Relaxed structures from a DFT study of these cases:
- an O vacancy near the interface of amorphous Al2O3 on amorphous InGaZnO4
- an O vacancy with added 2 H near the interface of amorphous Al2O3 on amorphous InGaZnO4

They can include metastable forms and reference structures, such as a clean host or a free molecule. Learned potentials proposed many of the starting structures, and made any amorphous part.

A periodic cell (Al52Ga20H2In20O157Zn20, charge +2), relaxed in r2SCAN:
271
Lattice="11 0 0 0 11 0 0 0 25.6374" pbc="T T T"
Ga 8.353 3.784 0.198
O 7.412 9.522 0.176
O 0.389 9.942 0.19
In 2.548 3.905 0.495
O 5.683 7.127 0.588
Zn 3.584 0.511 0.736
Zn 6.956 0.235 0.835
In 9.3 8.88 0.928
O 8.988 5.365 1.036
O 1.35 7.698 0.996
Ga 5.655 5.248 1.075
In 3.604 7.503 1.077
O 5.742 3.215 1.165
O 3.786 5.386 1.255
In 10.967 6.129 1.349
O 9.054 2.705 1.549
O 3.281 9.734 1.569
O 0.34 0.946 1.729
O 3.04 2.175 1.657
Zn 10.946 2.867 1.676
Zn 1.405 9.669 1.904
O 0.981 4.411 2.148
O 5.648 0.277 2.332
O 8.694 10.518 2.35
Ga 5.706 2.107 2.573
O 9.574 7.449 2.628
O 6.359 5.532 2.852
Zn 8.396 5.762 2.925
Ga 10.249 0.229 3.026
O 4.287 7.665 3.087
Ga 2.786 1.999 3.457
Zn 8.796 2.851 3.476
O 0.316 9.689 3.497
In 4.222 9.847 3.491
O 1.019 6.686 3.583
O 7.131 2.005 3.733
O 4.538 2.661 3.917
Zn 4.987 4.673 4.011
Ga 1.344 4.845 3.968
Ga 10.68 7.936 4.011
O 2.815 0.305 4.095
In 7.345 10.884 4.133
O 9.317 4.519 4.231
Zn 2.845 7.091 4.265
In 6.016 7.306 4.326
O 10.021 1.415 4.414
O 1.559 2.981 4.364
O 5.984 9.371 4.454
O 3.186 5.166 4.553
Zn 1.533 10.161 5.042
O 7.88 6.865 5.078
O 2.9 8.802 5.117
Ga 5.645 2.391 5.533
O 6.169 4.175 5.525
O 8.744 10.02 5.459
Zn 0.07 2.981 5.666
O 10.66 8.109 5.8
O 6.554 0.877 5.925
O 0.839 4.939 5.873
In 8.277 4.944 5.975
O 4.997 6.806 6.132
In 9.718 0.553 6.432
In 2.758 4.064 6.411
O 4.074 2.315 6.6
In 8.651 8.215 6.624
O 0.793 10.762 6.735
Zn 0.281 6.53 6.793
In 3.833 8.295 6.943
O 9.638 2.648 6.951
Zn 2.657 0.939 7.141
O 1.431 2.557 7.189
O 4.097 10.403 7.309
Zn 5.632 5.41 7.396
O 9.405 6.278 7.407
O 1.721 7.694 7.639
In 6.323 10.818 7.668
O 7.389 4.444 7.807
O 7.017 8.815 7.815
Ga 0.787 9.308 7.911
O 3.984 4.511 8.031
O 8.418 0.417 8.116
In 8.06 2.553 8.491
O 6.052 1.868 8.623
Ga 4.391 2.717 8.553
O 10.089 9.041 8.631
In 0.241 3.063 8.841
Zn 8.505 5.521 9.034
O 3.288 1.19 9.141
O 4.164 8.338 9.055
Ga 3.844 10.238 9.217
O 5.915 6.123 9.291
O 1.923 9.784 9.363
O 10.921 1.139 9.585
O 9.413 3.8 9.622
Zn 2.253 7.63 9.608
In 6.275 8.159 9.67
O 5.66 10.402 9.823
O 1.716 3.897 10.02
In 9.336 10.909 9.957
Ga 9.988 7.892 10.148
Zn 1.609 0.515 10.17
O 8.316 7.067 10.239
O 4.569 3.415 10.374
Ga 4.702 5.283 10.37
O 0.506 6.945 10.421
Zn 6.099 1.283 10.548
O 8.055 1.494 10.578
O 3.209 6.421 10.791
Ga 2.91 2.98 11.169
O 9.778 9.376 11.304
In 1.302 5.365 11.618
O 2.183 1.403 11.74
In 9.187 2.86 11.681
O 3.395 9.361 11.854
O 5.44 5.931 12.045
Zn 7.533 6.263 11.96
Ga 4.228 7.512 12.01
O 5.902 8.484 11.965
O 5.242 1.236 12.25
O 10.9 3.845 12.189
O 8.095 4.512 12.399
Zn 5.032 10.337 12.37
O 2.888 4.206 12.512
O 10.158 1.184 12.798
Ga 0.98 1.307 13.109
Ga 9.823 8.902 13.086
O 8.328 7.718 13.221
Ga 2.295 9.138 13.335
Zn 4.367 4.878 13.438
O 0.578 8.243 13.44
O 3.249 7.355 13.548
Ga 5.952 2.051 13.697
O 7.807 2.211 13.827
O 0.849 5.542 13.817
Ga 6.72 8.434 13.753
Al 0.019 4.023 13.932
O 1.505 10.758 13.944
O 5.878 3.85 14.073
Al 7.773 4.069 14.075
O 6.293 10.189 14.054
O 0.989 2.627 14.372
O 9.504 9.935 14.553
Al 0.748 6.989 14.713
In 9.334 1.07 14.788
O 9.499 3.93 14.868
O 7.478 5.576 15.057
O 3.123 9.251 15.124
O 5.75 7.605 15.215
Al 3.711 7.535 15.331
O 5.342 1.445 15.379
O 4.129 5.702 15.361
O 10.254 7.229 15.596
Al 1.941 10.441 15.675
Al 6.233 10.936 15.651
Al 5.838 5.657 15.827
O 3.069 3.395 15.864
O 2.021 6.833 15.928
Al 8.701 6.465 16.017
Al 9.831 8.967 16
Al 1.38 2.537 16.136
Al 2.504 5.047 16.121
O 7.872 0.303 16.228
O 2.213 1.005 16.329
O 8.215 8.215 16.343
Al 4.612 2.754 16.407
O 0.45 9.659 16.397
O 10.526 1.913 16.458
O 0.71 4.286 16.476
Al 9.84 3.61 16.712
O 5.753 4.092 16.815
O 5.578 9.765 16.782
Al 6.532 8.205 16.909
O 8.098 2.835 17.228
O 8.956 5.182 17.236
O 4.032 7.707 17.291
O 6.654 6.375 17.384
Al 7.31 4.349 17.63
O 2.712 10.161 17.709
Al 7.936 1.178 17.76
Al 4.215 9.366 17.807
O 4.288 1.905 17.909
O 2.63 5.218 17.911
O 1.524 2.537 18.139
Al 0.952 9.607 18.106
Al 2.628 1.054 18.159
Al 2.687 6.93 18.153
Al 1.123 4.331 18.488
O 6.513 0.548 18.631
O 10.279 3.517 18.625
O 10.184 9.099 18.629
O 1.374 7.984 18.65
O 6.807 8.506 18.694
O 9.336 0.85 18.783
Al 10.899 1.817 18.762
O 0.856 0.204 18.892
O 0.117 5.769 18.987
Al 7.228 6.792 19.123
Al 9.468 5.051 19.348
Al 10.656 7.461 19.331
Al 5.12 1.498 19.429
O 7.522 4.724 19.368
O 8.941 6.84 19.465
O 4.619 9.378 19.583
Al 6.444 9.993 19.726
Al 9.502 10.346 19.68
O 3.369 0.881 19.9
O 3.31 6.895 19.919
O 5.882 6.348 20.23
O 1.871 4.21 20.262
O 6.002 2.788 20.391
O 8.01 10.251 20.526
O 0.434 1.882 20.568
Al 4.951 7.802 20.639
Al 6.154 4.606 20.73
Al 1.013 0.158 20.759
O 2.135 9.725 20.767
O 5.601 0.332 20.885
Al 3.016 5.382 20.882
O 0.244 7.518 21.045
Al 2.083 7.923 21.044
Al 3.818 10.465 20.952
O 10.461 10.364 21.119
O 9.735 4.841 21.185
O 6.293 8.729 21.383
Al 1.341 3.034 21.46
O 4.404 4.516 21.53
Al 6.523 1.674 21.748
Al 0.211 5.802 21.872
O 3.751 8.298 21.885
O 2.005 6.264 22.027
Al 7.592 9.601 22.104
O 8.221 2.202 22.242
O 7.166 4.79 22.264
Al 8.74 3.933 22.356
O 2.708 2.435 22.468
O 1.074 0.34 22.587
O 0.588 4.078 22.665
H 0.443 8.204 22.745
O 3.907 10.93 22.762
Al 4.138 3.384 22.89
Al 10.56 10.336 22.894
O 9.032 9.14 22.993
O 7.042 0.093 23.081
O 5.6 2.396 23.098
Al 2.523 0.863 23.325
O 10.391 6.45 23.442
O 5.037 6.38 23.498
Al 4.196 7.868 23.514
O 0.513 8.839 23.49
Al 6.588 5.71 23.687
Al 8.369 1.268 23.799
Al 5.349 10.802 23.795
Al 9.257 7.723 24.04
O 9.3 3.827 24.093
O 7.595 7.129 24.139
O 5.402 9.07 24.117
O 9.938 0.523 24.161
H 0.017 6.127 24.182
Al 0.071 3.891 24.316
O 4.028 3.481 24.652
O 2.951 8.117 24.697
O 2.195 0.583 24.988
Al 5.692 2.644 25.026
O 6.673 4.571 25.079
Al 1.331 8.618 25.079
O 5.185 0.814 25.23
O 7.487 1.965 25.155
O 0.82 5.222 25.196
Al 6.526 8.192 25.162
O 0.582 2.583 25.338
Al 0.47 0.755 25.523

A periodic cell (Al52Ga20H2In20O157Zn20, charge +2), relaxed in r2SCAN:
271
Lattice="11 0 0 0 11 0 0 0 25.6374" pbc="T T T"
Ga 8.385 3.808 0.168
O 0.366 9.94 0.19
In 2.614 3.94 0.517
Zn 3.587 0.541 0.729
O 5.729 7.204 0.653
Zn 7.073 0.233 0.848
O 9.051 5.423 0.949
O 1.369 7.724 1.016
In 9.37 8.852 0.966
Ga 5.698 5.278 1.089
In 3.626 7.533 1.097
O 5.751 3.212 1.175
O 3.846 5.42 1.289
In 0.061 6.099 1.338
O 9.038 2.762 1.56
Zn 10.95 2.874 1.616
O 3.308 9.769 1.577
O 0.335 0.943 1.718
O 3.019 2.192 1.657
Zn 1.433 9.742 1.903
O 0.96 4.38 2.232
O 5.742 0.259 2.327
O 8.699 10.51 2.299
Ga 5.768 2.096 2.573
O 9.612 7.441 2.635
O 6.412 5.536 2.852
Zn 8.447 5.76 2.881
Ga 10.247 0.231 3.018
O 4.308 7.679 3.103
Ga 2.807 2.016 3.464
Zn 8.835 2.871 3.494
O 0.318 9.697 3.484
In 4.238 9.851 3.506
O 1.056 6.694 3.595
O 7.177 2.008 3.746
O 4.573 2.645 3.902
Zn 5.004 4.67 3.995
Ga 1.348 4.848 4.008
Ga 10.717 7.934 4.019
O 2.818 0.307 4.064
In 7.346 10.892 4.142
O 9.334 4.554 4.22
Zn 2.876 7.091 4.285
In 6.039 7.308 4.335
O 10.043 1.419 4.399
O 1.627 2.981 4.445
O 5.995 9.374 4.471
O 3.208 5.167 4.557
Zn 1.542 10.174 5.034
O 7.893 6.882 5.101
O 2.908 8.816 5.118
O 8.766 10.026 5.434
Ga 5.647 2.398 5.543
O 6.175 4.18 5.518
Zn 0.099 2.979 5.698
O 10.677 8.12 5.806
O 6.549 0.878 5.925
O 0.85 4.946 5.894
In 8.294 4.954 5.97
O 5.001 6.813 6.13
In 9.725 0.563 6.419
In 2.771 4.056 6.413
O 4.077 2.31 6.603
In 8.668 8.228 6.63
O 0.802 10.773 6.727
Zn 0.289 6.538 6.81
O 9.619 2.657 6.914
In 3.842 8.303 6.945
Zn 2.654 0.942 7.159
O 1.433 2.565 7.226
O 4.1 10.407 7.312
Zn 5.641 5.413 7.388
O 9.417 6.284 7.413
O 1.734 7.7 7.636
In 6.322 10.823 7.672
O 7.398 4.449 7.796
O 7.029 8.825 7.816
Ga 0.794 9.313 7.899
O 3.999 4.51 8.033
O 8.426 0.421 8.1
In 8.066 2.555 8.476
O 6.058 1.875 8.62
Ga 4.394 2.717 8.563
O 10.094 9.042 8.615
In 0.253 3.074 8.878
Zn 8.505 5.522 9.03
O 3.297 1.188 9.145
O 4.173 8.34 9.057
Ga 3.849 10.237 9.223
O 5.922 6.127 9.28
O 1.925 9.786 9.356
O 10.927 1.136 9.58
O 9.412 3.797 9.614
Zn 2.256 7.631 9.604
In 6.286 8.161 9.67
O 5.668 10.405 9.818
In 9.34 10.906 9.942
O 1.743 3.912 10.021
Ga 9.99 7.89 10.134
Zn 1.615 0.514 10.171
O 8.319 7.067 10.233
O 4.574 3.418 10.382
Ga 4.705 5.287 10.354
O 0.505 6.938 10.401
Zn 6.101 1.282 10.546
O 8.054 1.485 10.563
O 3.211 6.419 10.781
Ga 2.919 2.99 11.188
O 9.778 9.374 11.287
In 1.292 5.363 11.61
O 2.186 1.409 11.735
In 9.175 2.837 11.682
O 3.391 9.365 11.842
O 5.447 5.933 12.031
Zn 7.537 6.261 11.959
Ga 4.231 7.514 11.994
O 5.901 8.489 11.955
O 5.233 1.235 12.242
O 10.921 3.778 12.157
O 8.113 4.511 12.393
Zn 5.025 10.337 12.37
O 2.879 4.217 12.529
O 10.15 1.161 12.792
Ga 0.971 1.31 13.094
Ga 9.816 8.906 13.071
O 8.321 7.721 13.205
Ga 2.29 9.132 13.325
Zn 4.376 4.887 13.428
O 0.569 8.25 13.429
O 3.254 7.355 13.527
Ga 5.948 2.045 13.69
O 0.75 5.556 13.747
Ga 6.716 8.432 13.748
O 7.803 2.199 13.807
Al 0.002 4.001 13.902
O 1.508 10.761 13.923
O 5.882 3.846 14.056
Al 7.773 4.063 14.065
O 6.283 10.187 14.051
O 0.989 2.623 14.363
O 9.484 9.929 14.539
Al 0.716 6.977 14.686
In 9.326 1.061 14.783
O 9.493 3.899 14.855
O 7.478 5.578 15.036
O 3.099 9.238 15.126
O 5.742 7.607 15.206
Al 3.689 7.52 15.319
O 5.341 1.441 15.374
O 4.137 5.693 15.352
O 10.241 7.231 15.598
Al 6.225 10.929 15.649
Al 1.921 10.444 15.652
Al 5.842 5.654 15.817
O 3.069 3.386 15.864
O 2.011 6.793 15.856
Al 8.687 6.464 16.019
Al 9.816 8.97 15.993
Al 1.375 2.528 16.126
Al 2.512 5.041 16.122
O 7.867 0.285 16.23
O 2.213 0.999 16.323
O 8.2 8.217 16.331
O 10.52 1.894 16.448
Al 4.611 2.747 16.403
O 0.426 9.689 16.379
O 0.712 4.266 16.469
Al 9.838 3.591 16.704
O 5.755 4.084 16.801
O 5.559 9.762 16.781
Al 6.518 8.202 16.897
O 8.091 2.81 17.226
O 8.937 5.155 17.213
O 4.008 7.695 17.289
O 6.649 6.374 17.365
Al 7.307 4.324 17.625
O 2.7 10.17 17.724
Al 7.94 1.157 17.762
Al 4.192 9.356 17.799
O 4.291 1.895 17.906
O 2.635 5.214 17.907
O 1.518 2.518 18.149
Al 0.938 9.604 18.084
Al 2.633 1.048 18.154
Al 2.691 6.918 18.194
Al 1.122 4.322 18.474
O 1.344 7.963 18.533
O 6.514 0.534 18.636
O 10.264 3.492 18.617
O 10.173 9.093 18.613
O 6.796 8.498 18.681
O 9.322 0.835 18.813
Al 10.89 1.806 18.779
O 0.822 0.183 18.913
O 0.098 5.744 18.898
Al 7.217 6.78 19.107
Al 9.469 5.041 19.331
Al 10.669 7.431 19.262
Al 5.114 1.483 19.428
O 7.498 4.718 19.358
O 8.935 6.827 19.419
O 4.612 9.37 19.58
Al 6.437 9.978 19.697
Al 9.515 10.318 19.689
O 3.376 0.865 19.903
O 3.27 6.913 19.954
O 5.85 6.345 20.203
O 1.858 4.228 20.263
O 5.976 2.787 20.386
O 8.014 10.178 20.525
O 0.43 1.871 20.589
Al 4.907 7.791 20.629
Al 6.128 4.61 20.713
Al 1.001 0.145 20.762
O 2.117 9.717 20.768
O 5.62 0.315 20.89
Al 2.979 5.402 20.925
O 0.259 7.474 20.947
Al 3.806 10.445 20.96
O 9.733 4.833 21.153
Al 2.023 7.939 21.163
O 10.437 10.327 21.169
O 6.268 8.682 21.392
Al 1.317 3.059 21.466
O 4.389 4.532 21.545
Al 6.519 1.69 21.735
Al 0.174 5.85 21.92
O 3.743 8.334 21.904
O 2 6.29 22.089
Al 7.52 9.601 22.087
O 8.218 2.236 22.227
Al 8.738 3.979 22.341
O 7.132 4.798 22.256
O 2.695 2.456 22.474
O 1.109 0.324 22.591
O 0.582 4.108 22.663
O 3.909 10.951 22.771
Al 4.137 3.385 22.894
Al 10.667 10.312 22.915
O 7.057 0.101 23.068
O 5.598 2.382 23.095
H 0.176 7.92 23.166
O 8.898 9.148 23.237
Al 2.533 0.894 23.338
O 10.363 6.526 23.351
O 4.99 6.388 23.549
Al 4.191 7.898 23.529
O 0.573 8.798 23.458
Al 6.529 5.687 23.684
Al 8.392 1.303 23.763
Al 5.354 10.838 23.798
O 9.913 0.459 24.126
O 9.298 3.922 24.075
O 5.422 9.096 24.111
H 8.541 9.566 24.074
O 7.532 7.081 24.177
Al 0.093 4.013 24.326
Al 9.239 7.396 24.256
O 4.059 3.478 24.657
O 2.98 8.179 24.737
O 2.175 0.619 24.998
Al 5.709 2.647 25.041
O 7.52 1.978 25.134
O 6.668 4.578 25.095
Al 1.334 8.614 25.088
O 5.203 0.824 25.246
Al 6.533 8.223 25.166
O 0.41 2.562 25.275
O 1.036 5.12 25.31
Al 0.44 0.772 25.511
O 7.559 9.582 25.601

A periodic cell (Al52Ga20H2In20O157Zn20, charge +2), relaxed in r2SCAN:
271
Lattice="11 0 0 0 11 0 0 0 25.6374" pbc="T T T"
O 0.434 10.007 0.078
Ga 8.302 3.769 0.328
In 2.577 3.95 0.481
O 5.762 7.209 0.626
Zn 3.612 0.583 0.73
Zn 7.197 0.289 0.823
In 9.467 8.885 0.927
O 9.106 5.332 1.002
In 3.638 7.561 1.05
O 1.396 7.8 0.983
Ga 5.696 5.309 1.103
O 5.861 3.248 1.186
O 3.846 5.441 1.253
In 0.107 6.149 1.361
O 3.354 9.803 1.542
O 9.03 2.667 1.632
Zn 10.93 2.927 1.634
O 0.384 0.986 1.695
O 3.098 2.244 1.66
Zn 1.461 9.766 1.817
O 0.979 4.402 2.235
O 5.848 0.275 2.325
O 8.758 10.527 2.279
Ga 5.807 2.11 2.575
O 9.644 7.455 2.603
O 6.427 5.56 2.859
Zn 8.475 5.785 2.917
Ga 10.296 0.264 2.991
O 4.329 7.698 3.062
O 0.366 9.719 3.438
Ga 2.843 2.039 3.454
In 4.269 9.865 3.474
Zn 8.861 2.865 3.563
O 1.073 6.711 3.566
O 7.179 2.046 3.806
O 4.607 2.662 3.899
O 2.862 0.327 4.048
Zn 5.026 4.681 4.007
Ga 1.374 4.861 4.005
Ga 10.746 7.971 3.993
In 7.368 10.9 4.127
O 9.362 4.562 4.242
Zn 2.898 7.109 4.241
In 6.05 7.321 4.322
O 10.089 1.42 4.404
O 1.662 2.994 4.44
O 6.013 9.383 4.46
O 3.229 5.189 4.552
Zn 1.579 10.194 5.002
O 7.918 6.892 5.067
O 2.934 8.824 5.094
O 8.788 10.029 5.413
Ga 5.693 2.4 5.529
O 6.191 4.197 5.53
Zn 0.127 2.975 5.689
O 10.69 8.122 5.781
O 6.57 0.866 5.932
O 0.871 4.949 5.885
In 8.3 4.976 5.974
O 5.031 6.82 6.123
In 9.751 0.552 6.417
In 2.795 4.054 6.403
O 4.112 2.316 6.594
In 8.682 8.236 6.613
O 0.824 10.765 6.703
Zn 0.298 6.54 6.789
O 9.662 2.642 6.931
In 3.852 8.3 6.926
Zn 2.686 0.942 7.14
O 1.463 2.557 7.21
O 4.109 10.403 7.302
Zn 5.652 5.408 7.383
O 9.426 6.293 7.405
O 1.748 7.697 7.612
In 6.331 10.816 7.672
O 7.415 4.442 7.796
O 7.045 8.819 7.811
Ga 0.809 9.31 7.877
O 4.009 4.509 8.035
O 8.438 0.413 8.089
In 8.073 2.543 8.468
O 6.067 1.867 8.629
Ga 4.406 2.712 8.558
O 10.106 9.034 8.588
In 0.255 3.047 8.851
Zn 8.524 5.509 9.028
O 4.179 8.332 9.043
O 3.306 1.179 9.14
Ga 3.855 10.229 9.211
O 5.923 6.117 9.277
O 1.932 9.773 9.343
O 10.937 1.112 9.561
O 9.421 3.781 9.609
Zn 2.258 7.62 9.583
In 6.288 8.151 9.66
O 5.671 10.396 9.814
In 9.343 10.894 9.93
O 1.745 3.887 9.999
Ga 9.99 7.876 10.103
Zn 1.624 0.498 10.165
O 8.32 7.052 10.224
Ga 4.697 5.278 10.342
O 4.571 3.407 10.382
O 0.5 6.915 10.363
Zn 6.099 1.272 10.557
O 8.054 1.466 10.556
O 3.204 6.41 10.768
Ga 2.914 2.97 11.182
O 9.768 9.352 11.263
In 1.275 5.335 11.573
O 2.186 1.387 11.737
In 9.169 2.82 11.668
O 3.372 9.364 11.847
Zn 7.524 6.24 11.948
O 5.436 5.924 12.024
Ga 4.216 7.508 11.985
O 5.882 8.486 11.952
O 10.939 3.708 12.134
O 5.23 1.225 12.258
O 8.11 4.49 12.388
Zn 5.006 10.329 12.376
O 2.863 4.205 12.517
O 10.134 1.135 12.784
Ga 9.792 8.883 13.044
Ga 0.956 1.294 13.085
O 8.293 7.705 13.193
Ga 2.274 9.123 13.331
Zn 4.361 4.874 13.415
O 0.549 8.241 13.404
O 3.245 7.354 13.52
Ga 5.919 2.032 13.723
O 0.686 5.543 13.675
Ga 6.686 8.413 13.745
O 7.777 2.176 13.824
Al 10.995 3.969 13.878
O 1.475 10.745 13.938
O 5.868 3.839 14.054
Al 7.762 4.04 14.059
O 6.253 10.165 14.071
O 0.989 2.602 14.362
O 9.467 9.904 14.515
Al 0.682 6.946 14.635
In 9.309 1.034 14.768
O 9.486 3.888 14.832
O 7.456 5.544 15.047
O 5.721 7.583 15.209
O 3.05 9.212 15.154
O 4.11 5.66 15.345
Al 3.638 7.482 15.322
O 5.319 1.422 15.417
O 10.213 7.202 15.556
Al 1.859 10.412 15.668
Al 6.209 10.909 15.669
Al 5.811 5.603 15.814
O 1.968 6.743 15.791
O 3.042 3.348 15.895
Al 8.675 6.431 16.011
Al 9.791 8.937 15.956
Al 1.353 2.492 16.134
Al 2.476 5.014 16.12
O 7.863 0.243 16.234
O 8.187 8.184 16.334
O 2.172 0.952 16.366
O 10.495 1.86 16.422
O 0.377 9.652 16.425
Al 4.565 2.701 16.47
O 0.681 4.23 16.458
Al 9.832 3.569 16.679
O 5.719 4.043 16.82
O 5.539 9.739 16.807
Al 6.496 8.163 16.878
O 8.087 2.803 17.167
O 8.923 5.132 17.213
O 3.947 7.657 17.275
O 6.61 6.343 17.369
Al 7.282 4.292 17.619
Al 7.959 1.169 17.733
Al 4.146 9.308 17.781
O 2.658 10.123 17.785
O 2.586 5.197 17.888
O 4.216 1.86 17.984
Al 0.902 9.552 18.14
Al 2.572 0.992 18.21
O 1.489 2.495 18.179
Al 2.683 6.879 18.278
Al 1.115 4.305 18.5
O 6.493 0.62 18.581
O 10.238 3.465 18.596
O 1.31 7.908 18.595
O 6.793 8.487 18.667
O 10.168 9.077 18.713
O 9.299 0.831 18.84
Al 10.871 1.801 18.821
O 0.796 0.159 18.96
O 0.087 5.712 18.951
Al 7.206 6.767 19.088
Al 9.441 5.001 19.286
Al 10.629 7.394 19.303
O 7.465 4.638 19.358
O 8.908 6.772 19.353
Al 5.037 1.463 19.513
Al 6.429 10.073 19.506
O 4.654 9.316 19.56
Al 9.504 10.324 19.74
O 3.429 6.78 19.896
O 3.299 0.753 19.987
O 5.924 6.351 20.246
O 1.867 4.273 20.3
O 5.894 2.748 20.488
Al 4.825 7.717 20.519
O 7.94 10.092 20.465
O 0.431 1.906 20.606
Al 6.1 4.595 20.742
Al 1.004 0.186 20.806
O 5.614 0.224 20.839
O 1.999 9.653 20.917
Al 2.928 5.501 20.989
Al 3.768 10.285 21.049
O 9.72 4.769 21.102
O 10.913 7.446 21.073
O 10.383 10.418 21.25
Al 1.349 3.077 21.481
O 4.363 4.621 21.612
Al 1.406 8.173 21.748
O 6.557 8.375 21.674
Al 6.529 1.595 21.813
Al 0.066 5.791 21.931
O 3.968 8.508 21.871
O 1.89 6.445 22.086
Al 7.612 9.697 22.115
O 8.23 2.219 22.181
Al 8.711 3.962 22.27
O 7.146 4.808 22.274
H 6.356 7.697 22.338
O 2.744 2.492 22.461
O 1.123 0.404 22.62
O 0.618 4.125 22.669
O 3.925 10.972 22.817
Al 4.175 3.414 22.904
O 6.96 0.1 22.991
Al 10.694 10.375 23.008
O 5.622 2.403 23.134
Al 2.571 0.953 23.338
O 0.643 8.804 23.335
O 8.981 9.262 23.297
O 5.188 6.566 23.425
O 10.198 6.074 23.49
Al 4.258 8.007 23.513
Al 6.644 5.726 23.719
Al 5.376 10.875 23.84
Al 8.735 1.796 23.871
O 9.282 3.601 24.027
Al 9.402 7.445 24.141
O 10.022 0.624 24.193
O 7.657 7.141 24.191
O 5.44 9.153 24.226
H 8.549 9.613 24.152
Al 0.036 4.226 24.319
O 4.097 3.543 24.668
O 2.981 8.149 24.664
O 2.222 0.786 25.007
Al 5.72 2.658 25.044
Al 1.319 8.602 24.983
O 6.715 4.628 25.114
O 7.545 2.002 25.17
Al 6.609 8.247 25.183
O 5.232 0.867 25.281
O 0.464 2.741 25.317
O 1.076 5.256 25.314
Al 0.492 0.895 25.49
O 7.66 9.601 25.587
